Relaxed point defects in Sr2LaGaO5 (Pna21)

Each is one defect in a periodic cell, named by the atoms that it adds and removes. Nearby atoms may have rearranged, and its site needn't be the most stable one. Unless it was free, the lattice is the bulk crystal's, which may come from another functional.

Sr in place of one O atom (Ga8La8O39Sr17, charge +3, atomic moments summing to 0.7 μB), loosely relaxed in r2SCAN:
72
Lattice="0 6.9254 -6.9307 0 -6.9254 -6.9307 -11.2839 0 0" pbc="T T T"
O -1.553 0.646 -13.014
O -9.491 1.12 -12.566
La -5.596 0.478 -12.45
Sr -11.213 -0.53 -11.655
O -6.677 2.213 -11.347
O -7.095 -0.945 -11.192
O -3.954 -0.381 -10.96
Ga -2.766 -1.699 -10.402
Sr -2.802 1.84 -10.384
O -0.306 1.839 -10.339
Ga -8.403 -1.809 -10.22
Sr -8.671 1.537 -10.178
O -4.015 -2.858 -9.691
O -4.024 4.091 -9.548
O -9.701 -0.715 -9.443
O -1.535 -1.114 -9.171
La -11.195 -3.002 -9.066
La -11.233 4.015 -9.121
O -7.261 4.692 -9.056
La -5.516 -0.649 -8.975
O -7.374 -2.501 -8.826
Sr -5.477 -3.997 -8.259
O -4.051 1.056 -8.267
Sr -0.139 0.572 -8.216
O -9.614 -4.623 -8.119
Sr -5.645 3.072 -8.103
O -7.225 0.783 -7.961
O -9.607 2.733 -7.994
O -1.594 -4.041 -7.742
O -1.621 2.897 -7.726
Ga -8.771 -6.147 -7.372
O -6.952 -5.74 -7.387
Sr -8.672 -1.091 -7.15
O -5.124 -1.596 -6.951
Ga -2.871 1.713 -6.993
Sr -2.654 5.247 -6.981
Ga -2.793 -5.22 -6.937
Sr -2.6 -1.77 -6.936
Ga -8.428 1.81 -6.948
O -10.981 5.061 -6.934
O -10.86 -2.055 -6.845
O -5.272 5.338 -6.847
Sr -8.48 4.82 -6.734
O -1.677 0.56 -6.185
Sr -8.09 -3.762 -6.072
O -7.213 2.75 -5.977
O -9.663 0.888 -5.932
O -4.051 -4.491 -5.817
O -4.08 2.379 -5.773
La -0.093 2.964 -5.665
La -0.087 -4.082 -5.594
La -5.68 0.523 -5.57
O -7.363 -1.27 -4.949
Sr -0.036 -0.521 -4.752
Sr -5.325 -2.789 -4.72
O -1.721 -2.626 -4.651
Sr -5.561 3.961 -4.729
O -1.686 4.424 -4.733
O -9.564 4.045 -4.299
O -9.574 -3.09 -4.167
O -4.058 -0.517 -4.18
Sr -8.645 1.723 -3.57
O -0.346 1.906 -3.556
Ga -8.424 -1.767 -3.482
Ga -2.826 -1.716 -3.462
O -6.115 1.459 -3.455
Sr -2.866 1.764 -3.532
O -9.677 -0.556 -2.855
O -1.565 -1.031 -2.363
La -5.607 -0.469 -2.047
Sr -0.167 0.518 -1.373
O -3.844 0.863 -1.265

Sr in place of one O atom (Ga8La8O39Sr17, charge +1, atomic moments summing to 0.5 μB), loosely relaxed in r2SCAN:
72
Lattice="0 6.9254 -6.9307 0 -6.9254 -6.9307 -11.2839 0 0" pbc="T T T"
O -1.555 0.602 -13.028
La -5.746 0.473 -12.57
O -9.369 1.231 -12.429
Sr -11.222 -0.52 -11.722
O -7.368 -0.969 -11.492
O -4.061 -0.511 -11.165
Ga -2.828 -1.741 -10.517
Sr -2.747 1.709 -10.513
Ga -8.459 -1.956 -10.395
O -6.267 1.588 -10.398
O -0.211 1.803 -10.352
Sr -8.729 1.027 -9.956
O -3.999 -2.926 -9.738
O -4.092 4.24 -9.527
O -9.729 -0.99 -9.401
O -7.199 -2.624 -9.263
O -1.63 -0.985 -9.34
La -0.083 -3.021 -9.19
O -7.435 4.591 -9.182
La -5.54 -0.548 -9.111
La -11.199 3.922 -9.09
Sr -5.546 -4.045 -8.253
O -3.985 1.048 -8.325
Sr -5.712 2.988 -8.256
O -9.828 -4.428 -8.187
Sr -0.119 0.436 -8.154
O -9.696 2.395 -8.046
O -7.335 0.488 -7.751
O -1.657 2.991 -7.755
O -1.64 -4.014 -7.702
Sr -8.619 -1.63 -7.099
Ga -2.776 -5.271 -6.986
Ga -8.344 -4.814 -6.981
Sr -2.503 -1.668 -6.992
O -5.033 -1.52 -7.042
Ga -2.872 1.775 -7.041
O -10.809 5.091 -6.991
Sr -2.759 5.251 -7.027
O -11.131 -1.843 -6.905
Sr -8.327 5.261 -6.9
O -5.355 5.355 -6.917
Ga -8.473 1.707 -6.848
O -1.645 0.671 -6.205
O -7.222 2.827 -6.154
O -4.069 -4.67 -5.839
O -4.112 2.423 -5.848
La -11.2 -3.946 -5.67
La -5.693 0.533 -5.663
O -9.618 0.914 -5.664
La -0.052 2.922 -5.695
Sr -5.015 -2.746 -4.971
O -7.221 -1.237 -4.79
Sr -5.635 3.963 -4.761
O -1.662 4.445 -4.816
O -1.858 -2.74 -4.673
Sr -0.061 -0.436 -4.656
Sr -7.733 -3.722 -4.47
O -3.949 -0.518 -4.31
O -9.688 3.923 -4.327
O -9.841 -2.564 -4.167
Sr -2.967 1.747 -3.582
O -0.511 1.924 -3.578
O -6.022 1.469 -3.544
Ga -2.775 -1.704 -3.441
Ga -8.517 -1.381 -3.44
Sr -8.537 1.829 -3.375
O -9.629 -0.224 -2.703
O -1.468 -1.036 -2.377
La -5.619 -0.532 -2.165
Sr -0.023 0.521 -1.26
O -3.847 0.795 -1.305
O -7.244 0.651 -0.813

Sr in place of one O atom (Ga8La8O39Sr17, charge -1, atomic moments summing to 0.3 μB), loosely relaxed in r2SCAN:
72
Lattice="0 6.9254 -6.9307 0 -6.9254 -6.9307 -11.2839 0 0" pbc="T T T"
La -5.649 0.414 -12.559
O -9.506 1.108 -12.476
Sr -0.057 -0.249 -11.462
O -7.175 -1.033 -11.323
O -3.975 -0.682 -11.347
O -0.773 1.932 -10.619
Ga -2.738 -1.8 -10.517
Sr -8.225 1.956 -10.494
O -5.77 1.391 -10.428
Sr -3.147 1.658 -10.341
Ga -8.455 -1.848 -10.249
O -6.919 4.001 -9.721
O -9.84 -0.903 -9.554
O -3.942 -2.842 -9.547
O -3.905 3.916 -9.516
O -1.606 -1.013 -9.297
La -0.019 3.683 -9.322
La -11.217 -2.875 -9.126
La -5.695 -0.572 -9.058
O -7.319 -2.524 -8.975
O -9.89 2.002 -8.819
Sr -0.031 0.345 -8.067
Sr -5.62 2.855 -8.149
Sr -5.626 -3.948 -8.037
O -3.969 0.851 -8.046
O -9.883 -4.551 -7.94
O -7.261 0.585 -7.757
O -1.759 -3.942 -7.693
O -7.309 -6.204 -7.565
O -1.545 2.921 -7.595
Ga -8.674 1.964 -7.242
O -10.935 -1.951 -6.974
Sr -2.771 -1.664 -7.043
Sr -2.804 5.222 -7.015
Ga -2.83 -5.239 -6.872
O -5.275 -1.582 -6.908
Ga -2.781 1.711 -6.903
O -5.511 5.212 -6.931
Ga -8.454 -4.894 -6.801
Sr -8.406 -1.511 -6.674
O -1.431 -6.341 -6.366
Sr -7.874 4.598 -6.408
O -1.656 0.504 -6.129
O -9.778 0.853 -6.057
O -7.264 -3.823 -6.017
La -0.08 -3.987 -5.762
O -4.093 -4.576 -5.748
La -5.686 0.53 -5.663
O -6.893 2.515 -5.699
O -3.945 2.483 -5.714
La -0.042 2.868 -5.593
O -1.525 4.674 -4.909
O -1.753 -2.491 -4.838
Sr -11.279 -0.64 -4.816
Sr -5.511 -2.889 -4.701
Sr -5.457 3.918 -4.547
O -7.324 -0.722 -4.419
O -9.737 -2.762 -4.282
O -9.505 3.829 -4.249
O -4.112 -0.63 -4.118
Sr -8.369 1.606 -3.783
O -0.878 2.276 -3.608
Ga -2.83 -1.832 -3.497
Sr -3.273 1.691 -3.45
O -5.786 1.592 -3.235
Ga -8.479 -1.782 -3.076
O -10.051 0.084 -2.951
O -1.585 -1.199 -2.301
La -5.788 -0.558 -2.186
Sr -0.679 0.876 -1.799
O -3.939 0.689 -1.066
Sr -9.574 -0.282 -0.764

Sr in place of one Ga atom (Ga7La8O40Sr17, charge -1), loosely relaxed in r2SCAN:
72
Lattice="0 6.9254 -6.9307 0 -6.9254 -6.9307 -11.2839 0 0" pbc="T T T"
O -1.592 0.675 -13.04
La -5.6 0.424 -12.621
O -9.914 1.233 -12.275
O -7.301 -0.977 -11.678
Sr -0.013 -0.492 -11.629
O -4.015 -0.529 -11.153
Ga -8.459 -1.713 -10.438
Ga -2.819 -1.716 -10.398
O -6.021 1.539 -10.421
Sr -2.968 1.763 -10.402
Sr -8.542 1.804 -10.333
O -0.535 2.033 -10.217
O -4.003 -2.868 -9.604
O -9.654 -0.596 -9.596
O -4.004 4.042 -9.641
O -7.217 -2.458 -9.285
O -7.254 4.354 -9.288
O -1.649 -0.899 -9.237
La -0.022 -2.878 -9.149
La -5.628 -0.483 -9.132
La -0.013 4.01 -9.056
O -9.823 -4.332 -8.534
Sr -5.596 -3.935 -8.156
Sr -11.272 0.516 -8.185
O -3.996 0.991 -8.153
O -9.602 2.614 -8.07
Sr -5.574 2.983 -8.137
O -1.659 -3.979 -7.768
O -7.283 0.506 -7.73
O -1.66 3.025 -7.571
Sr -8.543 -5.44 -7.082
O -10.881 -1.909 -6.961
Sr -8.338 -1.812 -6.962
Sr -2.72 -1.657 -6.973
O -5.22 -1.505 -6.975
Ga -2.819 -5.16 -6.933
Ga -8.464 1.681 -6.943
Ga -2.823 1.73 -6.923
Sr -8.344 4.942 -6.927
O -10.897 5.145 -6.945
O -5.056 5.136 -6.873
Sr -2.64 5.305 -6.915
O -7.131 -3.924 -6.238
O -1.596 0.55 -6.247
O -7.235 2.746 -6.065
O -4.044 -4.453 -5.772
O -9.719 0.985 -5.802
O -4.039 2.346 -5.685
La -0.084 -3.946 -5.591
La -5.664 0.479 -5.637
La -0.07 2.952 -5.632
O -1.707 -2.476 -4.762
Sr -5.666 -3.003 -4.702
O -7.309 -0.931 -4.684
Sr -0.011 -0.495 -4.735
Sr -5.604 3.927 -4.692
O -1.664 4.425 -4.668
O -9.659 4.05 -4.35
O -3.985 -0.508 -4.273
O -9.754 -2.808 -4.145
Sr -8.545 1.767 -3.624
O -0.52 1.842 -3.615
Ga -2.825 -1.735 -3.522
Ga -8.466 -1.665 -3.439
O -6.018 1.529 -3.394
Sr -2.982 1.762 -3.443
O -9.563 -0.425 -2.634
O -1.602 -0.997 -2.352
La -5.534 -0.612 -2.203
Sr -0.105 0.593 -1.379
O -3.946 0.852 -1.158
O -6.932 0.043 -0.669

La in place of one O atom (Ga8La9O39Sr16, charge +1), loosely relaxed in r2SCAN:
72
Lattice="0 6.9254 -6.9307 0 -6.9254 -6.9307 -11.2839 0 0" pbc="T T T"
O -1.707 0.386 -13.112
O -9.817 0.656 -12.995
La -5.695 0.467 -12.616
Sr -0.105 -0.642 -11.752
O -7.403 -0.882 -11.476
O -4.101 -0.516 -11.116
Ga -2.863 -1.757 -10.505
Sr -2.763 1.685 -10.467
O -0.161 1.764 -10.514
Ga -8.476 -1.899 -10.378
O -6.205 1.629 -10.386
Sr -8.957 1.065 -10.329
O -4.014 -2.923 -9.683
O -4.045 4.299 -9.463
O -9.723 -0.951 -9.371
O -1.608 -0.99 -9.377
O -7.207 -2.617 -9.286
La -0.042 -3.022 -9.163
La -5.578 -0.532 -9.09
La -11.176 3.892 -9.101
O -7.504 4.723 -9.043
O -4.017 1.081 -8.343
Sr -5.588 -4.041 -8.243
O -9.652 2.305 -8.219
Sr -0.068 0.427 -8.134
Sr -5.681 3.08 -8.142
O -9.687 -4.212 -8.013
O -1.612 2.85 -7.872
O -7.286 0.423 -7.667
O -1.573 -4.069 -7.623
Sr -8.581 -1.721 -7.086
Ga -2.875 1.746 -7.062
Sr -2.762 5.147 -7.065
Ga -2.79 -5.327 -7.006
Sr -2.461 -1.654 -7.038
O -4.948 -1.429 -7.047
O -10.888 4.861 -7.009
O -11.135 -1.832 -6.86
Ga -8.472 1.692 -6.942
O -5.321 5.385 -6.89
Sr -8.458 5.407 -6.827
Ga -8.413 -5.022 -6.717
O -1.666 0.663 -6.175
O -7.264 2.817 -6.141
O -4.119 2.494 -5.917
O -4.008 -4.714 -5.784
O -9.679 0.953 -5.75
La -11.225 -3.945 -5.683
La -5.696 0.568 -5.659
La -0.051 2.876 -5.694
Sr -4.803 -2.685 -5.054
O -1.761 4.323 -4.802
O -1.858 -2.714 -4.669
O -7.166 -1.116 -4.659
Sr -5.67 3.975 -4.732
Sr -0.059 -0.417 -4.637
O -3.912 -0.453 -4.263
O -9.715 3.966 -4.299
La -7.382 -3.627 -4.24
O -9.684 -2.617 -4.191
Sr -2.959 1.816 -3.602
O -6.02 1.546 -3.544
O -0.467 1.947 -3.506
Ga -2.739 -1.652 -3.41
Ga -8.534 -1.304 -3.383
Sr -8.512 1.901 -3.345
O -9.674 -0.143 -2.731
O -1.401 -1.043 -2.362
La -5.621 -0.505 -2.212
O -3.91 0.884 -1.357
Sr -0.004 0.549 -1.184
O -7.189 0.707 -0.782

La in place of one O atom (Ga8La9O39Sr16, charge +3), loosely relaxed in r2SCAN:
72
Lattice="0 6.9254 -6.9307 0 -6.9254 -6.9307 -11.2839 0 0" pbc="T T T"
O -1.54 0.686 -12.982
La -5.738 0.369 -12.611
Sr -11.26 -0.552 -11.707
O -7.417 -0.901 -11.461
O -4.09 -0.511 -11.156
Ga -2.83 -1.74 -10.536
Sr -2.748 1.684 -10.492
O -6.33 1.758 -10.453
Ga -8.465 -1.966 -10.393
O -0.18 1.806 -10.353
Sr -8.771 0.952 -9.879
O -3.984 -2.933 -9.754
O -4.098 4.281 -9.498
O -9.746 -1.051 -9.352
O -1.616 -0.973 -9.376
O -7.19 -2.68 -9.31
La -0.097 -3.014 -9.159
O -7.461 4.583 -9.234
La -5.536 -0.597 -9.081
La -11.187 3.927 -9.074
Sr -5.486 -4.058 -8.295
O -4.005 1.026 -8.31
Sr -5.679 3.001 -8.211
Sr -0.137 0.45 -8.141
O -9.76 -4.348 -8.04
O -9.67 2.431 -8.027
O -7.353 0.452 -7.777
O -1.654 2.977 -7.788
O -1.677 -4.011 -7.706
Sr -8.652 -1.651 -7.103
O -5.043 -1.566 -7.071
Sr -2.751 5.235 -7.057
Ga -2.808 -5.277 -6.988
Ga -8.233 -4.867 -7.036
Sr -2.51 -1.631 -7.011
Ga -2.875 1.779 -7.043
O -10.819 5.141 -7.007
O -11.178 -1.86 -6.872
Sr -8.332 5.136 -6.897
O -5.374 5.315 -6.896
Ga -8.468 1.679 -6.843
O -1.642 0.703 -6.184
O -7.207 2.775 -6.128
O -4.185 -4.71 -5.905
O -4.121 2.422 -5.856
La -0.039 -3.955 -5.652
La -5.679 0.534 -5.67
O -9.613 0.878 -5.675
La -0.06 2.92 -5.689
O -9.224 -5.366 -5.392
Sr -4.937 -2.735 -4.988
O -7.198 -1.294 -4.818
O -1.671 4.457 -4.846
O -1.946 -2.805 -4.68
Sr -0.065 -0.423 -4.66
Sr -5.633 3.935 -4.737
La -7.768 -3.729 -4.392
O -9.694 3.958 -4.37
O -3.93 -0.528 -4.34
O -9.791 -2.532 -4.229
Sr -2.931 1.734 -3.602
O -0.467 1.949 -3.55
Ga -8.507 -1.282 -3.467
O -6.038 1.419 -3.534
Ga -2.767 -1.701 -3.433
Sr -8.537 1.884 -3.415
O -9.624 -0.16 -2.724
O -1.43 -1.035 -2.417
La -5.6 -0.552 -2.189
Sr -0.025 0.539 -1.272
O -3.832 0.732 -1.306
O -7.263 0.546 -0.761

La in place of one O atom (Ga8La9O39Sr16, charge +5), loosely relaxed in r2SCAN:
72
Lattice="0 6.9254 -6.9307 0 -6.9254 -6.9307 -11.2839 0 0" pbc="T T T"
O -1.629 0.7 -12.869
La -5.642 0.419 -12.554
Sr -11.205 -0.526 -11.639
O -7.096 -0.925 -11.113
O -4.032 -0.4 -10.956
Ga -2.772 -1.641 -10.321
Sr -2.824 1.754 -10.312
O -0.209 1.855 -10.342
Sr -8.597 1.667 -10.159
Ga -8.423 -1.782 -10.121
O -3.997 4.006 -9.613
O -4.021 -2.741 -9.486
O -9.646 -0.618 -9.388
O -7.093 4.459 -9.214
La -11.218 -3.04 -9.118
O -1.502 -1.065 -9.12
La -5.558 -0.669 -8.961
La -11.233 4.061 -9.018
O -7.457 -2.592 -8.731
O -9.539 -4.809 -8.621
Sr -5.495 -4.038 -8.195
Sr -0.067 0.623 -8.207
O -4.028 0.934 -8.146
O -7.197 0.888 -7.998
O -9.555 2.832 -7.999
Sr -5.532 3.093 -7.971
O -7.086 -6.136 -7.704
O -1.593 2.864 -7.734
O -1.634 -4.005 -7.634
O -10.346 -2.57 -6.966
Sr -2.749 -1.693 -6.954
Sr -8.494 -1.001 -6.956
Ga -2.797 1.678 -6.959
Ga -8.399 1.894 -6.971
O -5.344 -1.571 -6.853
O -11.081 5.024 -6.855
Sr -2.664 5.22 -6.887
O -5.268 5.339 -6.851
Ga -2.866 -5.171 -6.815
La -8.478 -4.031 -6.612
Sr -8.501 4.919 -6.534
O -9.61 -6.193 -6.305
O -1.598 0.507 -6.194
O -9.653 0.938 -5.95
O -7.213 2.816 -5.923
O -3.97 2.477 -5.782
O -4.119 -4.493 -5.67
La -5.552 0.587 -5.562
La -0.122 2.974 -5.636
La -0.262 -4.022 -5.47
O -7.02 -4.655 -5.026
Sr -5.523 -2.812 -4.682
O -1.662 -2.447 -4.727
Sr -5.472 3.996 -4.661
O -7.357 -0.767 -4.602
Sr -0.064 -0.357 -4.574
O -1.691 4.442 -4.623
O -9.559 4.1 -4.282
O -9.571 -2.965 -4.216
O -4.016 -0.53 -4.197
Sr -8.336 1.827 -3.823
Ga -2.819 -1.744 -3.461
O -5.814 1.664 -3.451
O -0.486 1.883 -3.524
Ga -8.355 -1.816 -3.43
Sr -2.971 1.827 -3.442
O -9.514 -0.709 -2.354
O -1.579 -1.037 -2.322
La -5.546 -0.52 -2.149
Sr -0.367 0.602 -1.204
Ga -8.862 0.5 -1.108
O -3.899 0.86 -1.124

La in place of one O atom (Ga8La9O39Sr16, charge -1), loosely relaxed in r2SCAN:
72
Lattice="0 6.9254 -6.9307 0 -6.9254 -6.9307 -11.2839 0 0" pbc="T T T"
O -1.75 0.335 -13.136
O -9.853 0.629 -13.022
La -5.724 0.528 -12.578
Sr -0.136 -0.629 -11.751
O -7.403 -0.975 -11.513
O -4.079 -0.457 -11.083
Ga -2.866 -1.724 -10.502
Sr -8.856 0.969 -10.49
O -0.179 1.759 -10.523
Ga -8.489 -1.965 -10.401
Sr -2.78 1.763 -10.44
O -6.189 1.599 -10.297
O -4.036 -2.89 -9.709
O -4.026 4.259 -9.476
O -9.747 -0.992 -9.43
O -1.615 -0.983 -9.362
O -7.215 -2.642 -9.288
La -0.061 -3.038 -9.168
La -5.576 -0.521 -9.095
La -11.133 3.872 -9.097
O -7.483 4.743 -8.991
O -4.022 1.08 -8.313
O -9.616 2.27 -8.258
Sr -5.57 -4.011 -8.219
Sr -0.034 0.424 -8.174
Sr -5.745 3.059 -8.233
O -9.733 -4.214 -8.07
O -1.608 2.832 -7.892
O -1.587 -4.078 -7.628
O -7.292 0.357 -7.645
Sr -8.62 -1.756 -7.124
Ga -2.863 1.74 -7.058
Sr -2.776 5.106 -7.062
Ga -2.799 -5.318 -6.979
Sr -2.437 -1.669 -6.993
O -4.927 -1.439 -7.043
Ga -8.467 1.657 -6.96
O -10.862 4.813 -6.967
O -11.15 -1.809 -6.898
O -5.3 5.41 -6.9
Sr -8.481 5.551 -6.887
Ga -8.358 -4.983 -6.603
O -1.647 0.656 -6.188
O -7.208 2.737 -6.172
O -4.075 2.523 -5.91
O -4.012 -4.657 -5.772
O -9.696 0.932 -5.782
La -11.143 -3.932 -5.679
La -5.698 0.591 -5.67
La -0.032 2.843 -5.679
Sr -4.897 -2.66 -5.019
Sr -5.68 3.983 -4.775
O -1.759 4.327 -4.784
O -1.844 -2.693 -4.663
O -7.127 -1.054 -4.605
Sr -0.042 -0.423 -4.617
La -7.544 -3.621 -4.317
O -3.898 -0.454 -4.257
O -9.702 3.843 -4.262
O -9.807 -2.452 -4.146
O -5.932 1.598 -3.573
Sr -3.005 1.843 -3.601
O -0.529 1.909 -3.513
Ga -2.731 -1.657 -3.407
Ga -8.506 -1.301 -3.349
Sr -8.423 1.872 -3.15
O -9.644 -0.153 -2.632
O -1.407 -1.076 -2.32
La -5.609 -0.486 -2.184
O -3.906 0.935 -1.361
Sr -0.041 0.588 -1.191
O -7.182 0.767 -0.956

La in place of one O atom (Ga8La9O39Sr16, charge -3, atomic moments summing to 1.1 μB), loosely relaxed in r2SCAN:
72
Lattice="0 6.9254 -6.9307 0 -6.9254 -6.9307 -11.2839 0 0" pbc="T T T"
O -1.717 0.424 -13.141
La -5.816 0.513 -12.718
O -10.021 1.327 -12.264
Sr -0.133 -0.401 -11.517
O -7.137 -0.919 -11.266
O -4.017 -0.754 -11.26
Sr -8.319 1.495 -10.587
Sr -3.307 1.528 -10.61
O -5.824 1.614 -10.42
Ga -2.789 -1.835 -10.338
O -0.989 1.604 -10.252
Ga -8.44 -1.751 -10.235
O -3.962 -3.003 -9.583
O -9.713 -0.622 -9.639
O -3.789 4.049 -9.634
La -1.122 3.603 -9.237
La -11.223 -3.059 -9.114
O -7.266 -2.612 -9.127
O -1.632 -1.134 -9.108
La -5.637 -0.589 -9.059
La -9.706 4.061 -8.804
Sr -5.677 3.048 -8.268
Sr -5.572 -4.009 -8.123
Sr -11.253 0.362 -8.104
O -4.014 0.984 -8.08
O -9.631 -4.432 -7.931
O -7.237 0.392 -7.782
O -1.568 -4.03 -7.677
Ga -8.556 1.848 -7.187
O -1.827 3.151 -7.155
Ga -2.774 -5.263 -7.026
O -10.876 -1.871 -7.015
O -5.177 -1.687 -7.033
Sr -2.697 -1.721 -6.958
Sr -8.356 -1.977 -6.866
O -10.721 5.118 -6.855
O -5.455 5.339 -6.918
Ga -8.499 -5.602 -6.779
Ga -2.863 1.69 -6.807
Sr -2.96 5.267 -6.627
Sr -8.165 5.049 -6.456
O -7.043 2.705 -6.166
O -1.619 0.528 -6.142
O -7.221 -4.228 -6.021
O -4.076 -4.548 -5.917
La -5.722 0.662 -5.793
O -9.569 0.952 -5.788
La -11.151 2.997 -5.687
La -11.221 -3.786 -5.622
O -4.018 2.489 -5.634
Sr -5.56 -2.971 -4.808
O -1.752 -2.474 -4.788
O -6.999 -0.968 -4.831
O -9.398 -2.643 -4.559
Sr -11.205 -0.428 -4.632
Sr -5.606 3.871 -4.582
O -1.544 4.379 -4.552
O -4.058 -0.455 -4.403
O -9.461 3.972 -4.246
Ga -8.3 -1.435 -3.713
Ga -2.851 -1.539 -3.631
O -5.971 1.612 -3.622
Sr -2.797 1.722 -3.492
O -0.272 1.91 -3.46
Sr -8.436 1.836 -3.295
O -9.457 -0.333 -2.837
O -1.608 -0.734 -2.55
O -7.275 -2.325 -2.383
La -5.591 -0.426 -2.331
O -3.874 0.869 -1.342
Sr -11.178 0.36 -1.17
O -6.848 0.885 -1.168

La in place of one O atom (Ga8La9O39Sr16, charge +2, atomic moments summing to 0.5 μB), loosely relaxed in r2SCAN:
72
Lattice="0 6.9254 -6.9307 0 -6.9254 -6.9307 -11.2839 0 0" pbc="T T T"
O -1.711 0.419 -13.098
O -9.788 0.69 -12.942
La -5.68 0.407 -12.616
Sr -0.122 -0.64 -11.749
O -7.405 -0.888 -11.463
O -4.102 -0.514 -11.108
Ga -2.866 -1.76 -10.502
Sr -2.761 1.678 -10.458
O -0.162 1.774 -10.515
Ga -8.476 -1.915 -10.368
Sr -8.973 1.029 -10.366
O -6.275 1.633 -10.361
O -4.016 -2.926 -9.682
O -4.091 4.313 -9.498
O -9.723 -0.955 -9.367
O -1.601 -0.979 -9.393
O -7.218 -2.633 -9.265
La -0.05 -3.024 -9.166
La -5.599 -0.536 -9.08
La -11.159 3.892 -9.103
O -7.493 4.695 -9.069
O -4.016 1.064 -8.326
O -9.604 2.305 -8.265
Sr -5.577 -4.043 -8.244
Sr -0.065 0.445 -8.141
Sr -5.655 3.083 -8.099
O -9.691 -4.224 -8.008
O -1.614 2.86 -7.889
O -1.594 -4.054 -7.622
O -7.282 0.403 -7.641
Sr -8.624 -1.708 -7.092
Sr -2.459 -1.61 -7.071
O -4.971 -1.465 -7.053
Ga -2.869 1.757 -7.06
Sr -2.748 5.152 -7.055
Ga -2.808 -5.313 -7.005
Ga -8.465 1.691 -6.952
O -10.881 4.873 -7.009
O -11.152 -1.829 -6.858
O -5.321 5.373 -6.885
Sr -8.447 5.369 -6.82
Ga -8.428 -5.041 -6.74
O -1.651 0.687 -6.175
O -7.268 2.82 -6.139
O -4.117 2.505 -5.92
O -4.076 -4.726 -5.809
O -9.678 0.946 -5.768
La -11.273 -3.934 -5.683
La -5.687 0.578 -5.664
La -0.049 2.879 -5.688
Sr -4.731 -2.654 -5.071
O -1.76 4.32 -4.799
O -1.903 -2.718 -4.679
Sr -5.673 3.954 -4.709
O -7.101 -1.152 -4.629
Sr -0.065 -0.407 -4.64
O -3.892 -0.437 -4.273
O -9.717 3.969 -4.303
La -7.365 -3.597 -4.206
O -9.643 -2.627 -4.224
Sr -2.943 1.824 -3.608
O -6.027 1.543 -3.547
O -0.45 1.942 -3.503
Ga -2.739 -1.641 -3.395
Ga -8.525 -1.288 -3.397
Sr -8.523 1.908 -3.354
O -9.67 -0.152 -2.729
O -1.396 -1.054 -2.351
La -5.613 -0.485 -2.215
O -3.907 0.876 -1.36
Sr 0.001 0.542 -1.175
O -7.189 0.715 -0.777

La in place of one O atom (Ga8La9O39Sr16, charge +4, atomic moments summing to 0.7 μB), loosely relaxed in r2SCAN:
72
Lattice="0 6.9254 -6.9307 0 -6.9254 -6.9307 -11.2839 0 0" pbc="T T T"
O -1.631 0.676 -12.859
La -5.647 0.44 -12.551
Sr -11.213 -0.508 -11.604
O -7.113 -0.958 -11.136
O -4.023 -0.391 -10.96
Ga -2.761 -1.639 -10.343
Sr -2.828 1.788 -10.335
O -0.255 1.884 -10.295
Sr -8.621 1.658 -10.207
Ga -8.421 -1.789 -10.103
O -3.975 3.985 -9.592
O -4 -2.751 -9.527
O -9.654 -0.623 -9.388
O -7.045 4.454 -9.38
La -11.195 -3.079 -9.096
O -1.485 -1.091 -9.134
La -5.547 -0.65 -8.969
La -11.19 4.09 -9.026
O -7.428 -2.556 -8.724
O -9.529 -4.917 -8.533
Sr -5.453 -3.989 -8.167
Sr -0.079 0.624 -8.205
O -4.039 0.989 -8.188
O -7.2 0.866 -8.015
O -9.514 2.854 -8.009
Sr -5.581 3.105 -8.011
O -7.014 -5.877 -7.653
O -1.626 -4.039 -7.65
O -1.579 2.902 -7.706
O -10.378 -2.555 -6.979
Sr -2.713 -1.723 -6.95
Sr -8.525 -1.022 -6.974
Ga -2.813 1.708 -6.983
Ga -8.409 1.856 -6.981
O -5.263 -1.56 -6.875
Sr -2.698 5.239 -6.919
O -5.358 5.33 -6.864
Ga -2.848 -5.197 -6.82
O -11.024 5.056 -6.847
La -8.437 -4.064 -6.59
Sr -8.494 4.826 -6.406
O -1.643 0.504 -6.221
O -9.66 -5.967 -6.065
O -9.704 0.93 -5.996
O -7.208 2.722 -5.899
O -3.978 2.487 -5.787
O -4.097 -4.464 -5.701
La -5.553 0.586 -5.576
La -0.147 2.987 -5.636
La -0.228 -4.044 -5.468
O -6.957 -4.682 -4.949
Sr -5.518 -2.795 -4.659
O -1.664 -2.443 -4.707
O -7.361 -0.758 -4.694
Sr -5.494 3.969 -4.653
O -1.701 4.468 -4.676
Sr -0.087 -0.357 -4.586
O -9.54 -3.034 -4.262
O -9.568 4.055 -4.222
O -4.041 -0.528 -4.145
Sr -8.398 1.716 -3.765
Ga -8.386 -1.789 -3.5
O -0.499 1.891 -3.544
Ga -2.823 -1.74 -3.438
O -5.817 1.653 -3.447
Sr -2.977 1.798 -3.418
O -9.622 -0.631 -2.662
O -1.583 -1.026 -2.3
La -5.626 -0.463 -2.124
Sr -0.284 0.568 -1.181
O -3.895 0.822 -1.109
Ga -8.788 0.348 -0.985
